Relaxed crystal structures

Sr4C2Cl5 (Immm), relaxed in r2SCAN+rVV10:
{"group": "Immm", "cell": {"a": 4.195, "b": 7.795, "c": 17.33}, "sites": [["Sr", "4g", 0, 0.2722, 0], ["Sr", "4i", 0, 0, 0.3096], ["C", "4i", 0, 0, 0.4628], ["Cl", "2b", 0, 0.5, 0.5], ["Cl", "8l", 0, 0.2353, 0.1691]]}

La4C2I5 (Immm), relaxed in r2SCAN+rVV10:
{"group": "Immm", "cell": {"a": 4.126, "b": 8.829, "c": 19.554}, "sites": [["La", "4g", 0, 0.3062, 0], ["La", "4i", 0, 0, 0.3454], ["C", "4i", 0, 0, 0.464], ["I", "2b", 0, 0.5, 0.5], ["I", "8l", 0, 0.2182, 0.1629]]}

Y4C2Cl5 (Immm), relaxed in r2SCAN+rVV10:
{"group": "Immm", "cell": {"a": 3.688, "b": 7.448, "c": 16.743}, "sites": [["Y", "4g", 0, 0.2906, 0], ["Y", "4i", 0, 0, 0.3291], ["C", "4i", 0, 0, 0.4574], ["Cl", "2b", 0, 0.5, 0.5], ["Cl", "8l", 0, 0.224, 0.1675]]}

Li4Ca5C2 (I4/mmm), relaxed in r2SCAN+rVV10:
{"group": "I4/mmm", "cell": {"a": 3.686, "c": 39.596}, "sites": [["Ca", "2b", 0, 0, 0.5], ["Ca", "4e", 0, 0, 0.1358], ["Ca", "4e", 0, 0, 0.2881], ["Li", "8g", 0, 0.5, 0.0594], ["C", "4e", 0, 0, 0.0171]]}

Li4La5C2 (I4/mmm), relaxed in r2SCAN+rVV10:
{"group": "I4/mmm", "cell": {"a": 3.747, "c": 37.696}, "sites": [["La", "2b", 0, 0, 0.5], ["La", "4e", 0, 0, 0.1455], ["La", "4e", 0, 0, 0.2854], ["Li", "8g", 0, 0.5, 0.0632], ["C", "4e", 0, 0, 0.0185]]}

Ce4C2Cl5 (Immm), relaxed in r2SCAN+rVV10:
{"group": "Immm", "cell": {"a": 3.863, "b": 7.823, "c": 17.101}, "sites": [["Ce", "4g", 0, 0.287, 0], ["Ce", "4i", 0, 0, 0.3252], ["C", "4i", 0, 0, 0.4585], ["Cl", "2b", 0, 0.5, 0.5], ["Cl", "8l", 0, 0.2218, 0.1676]]}

La4C2Cl5 (Immm), relaxed in PBEsol:
{"group": "Immm", "cell": {"a": 3.914, "b": 7.847, "c": 17.199}, "sites": [["La", "4g", 0, 0.2857, 0], ["La", "4i", 0, 0, 0.3256], ["C", "4i", 0, 0, 0.4588], ["Cl", "2b", 0, 0.5, 0.5], ["Cl", "8l", 0, 0.2265, 0.1679]]}

La5C2Te4 (I4/m), relaxed in PBEsol:
{"group": "I4/m", "cell": {"a": 9.819, "c": 6.419}, "sites": [["La", "2b", 0, 0, 0.5], ["La", "8h", 0.2472, 0.0902, 0], ["C", "4e", 0, 0, 0.1081], ["Te", "8h", 0.1866, 0.4133, 0]]}

Th5C2As4 (I4/m), relaxed in r2SCAN:
{"group": "I4/m", "cell": {"a": 9.277, "c": 6.177}, "sites": [["Th", "2b", 0, 0, 0.5], ["Th", "8h", 0.2669, 0.0914, 0], ["C", "4e", 0, 0, 0.1126], ["As", "8h", 0.1915, 0.4077, 0]]}

Ac4C2Cl5 (Immm), relaxed in r2SCAN+rVV10:
{"group": "Immm", "cell": {"a": 4.034, "b": 8.258, "c": 17.734}, "sites": [["Ac", "4g", 0, 0.2855, 0], ["Ac", "4i", 0, 0, 0.3227], ["C", "4i", 0, 0, 0.4593], ["Cl", "2b", 0, 0.5, 0.5], ["Cl", "8l", 0, 0.2205, 0.1689]]}

Ca5Ac4C2 (Immm), relaxed in r2SCAN+rVV10:
{"group": "Immm", "cell": {"a": 3.93, "b": 12.011, "c": 18.128}, "sites": [["Ac", "4g", 0, 0.3434, 0], ["Ac", "4i", 0, 0, 0.3239], ["C", "4i", 0, 0, 0.4628], ["Ca", "2a", 0, 0, 0], ["Ca", "8l", 0, 0.33, 0.3362]]}

Ac4C2Br5 (Immm), relaxed in r2SCAN+rVV10:
{"group": "Immm", "cell": {"a": 4.097, "b": 8.591, "c": 18.49}, "sites": [["Ac", "4g", 0, 0.2935, 0], ["Ac", "4i", 0, 0, 0.3295], ["C", "4i", 0, 0, 0.4611], ["Br", "2b", 0, 0.5, 0.5], ["Br", "8l", 0, 0.2151, 0.1673]]}

Gd4C2Cl5 (Immm), relaxed in r2SCAN+rVV10:
{"group": "Immm", "cell": {"a": 3.709, "b": 7.568, "c": 16.781}, "sites": [["Gd", "4g", 0, 0.2899, 0], ["Gd", "4i", 0, 0, 0.3269], ["C", "4i", 0, 0, 0.4574], ["Cl", "2b", 0, 0.5, 0.5], ["Cl", "8l", 0, 0.222, 0.167]]}

Th4C2Cl5 (Immm), relaxed in r2SCAN:
{"group": "Immm", "cell": {"a": 3.653, "b": 8.121, "c": 17.133}, "sites": [["Th", "4g", 0, 0.2924, 0], ["Th", "4i", 0, 0, 0.3218], ["C", "4i", 0, 0, 0.4581], ["Cl", "2b", 0, 0.5, 0.5], ["Cl", "8l", 0, 0.2113, 0.1665]]}

La4C2Cl5 (P2/m), relaxed in r2SCAN+rVV10:
{"group": "P2/m", "cell": {"a": 7.584, "b": 3.952, "c": 9.649, "beta": 106.52}, "sites": [["La", "2n", 0.927, 0.5, 0.1519], ["La", "2m", 0.3894, 0, 0.1972], ["C", "2m", 0.0911, 0, 0.046], ["Cl", "1e", 0.5, 0.5, 0], ["Cl", "2n", 0.2815, 0.5, 0.3743], ["Cl", "2m", 0.799, 0, 0.3278]]}

Ac4C2Cl5 (C2/m), relaxed in r2SCAN:
{"group": "C2/m", "cell": {"a": 14.486, "b": 4.03, "c": 11.412, "beta": 115.69}, "sites": [["Ac", "4i", 0.6352, 0, 0.0741], ["Ac", "4i", 0.0107, 0, 0.2836], ["C", "4i", 0.0018, 0, 0.0642], ["Cl", "4i", 0.3224, 0, 0.1708], ["Cl", "4i", 0.6808, 0, 0.355], ["Cl", "2d", 0, 0.5, 0.5]]}
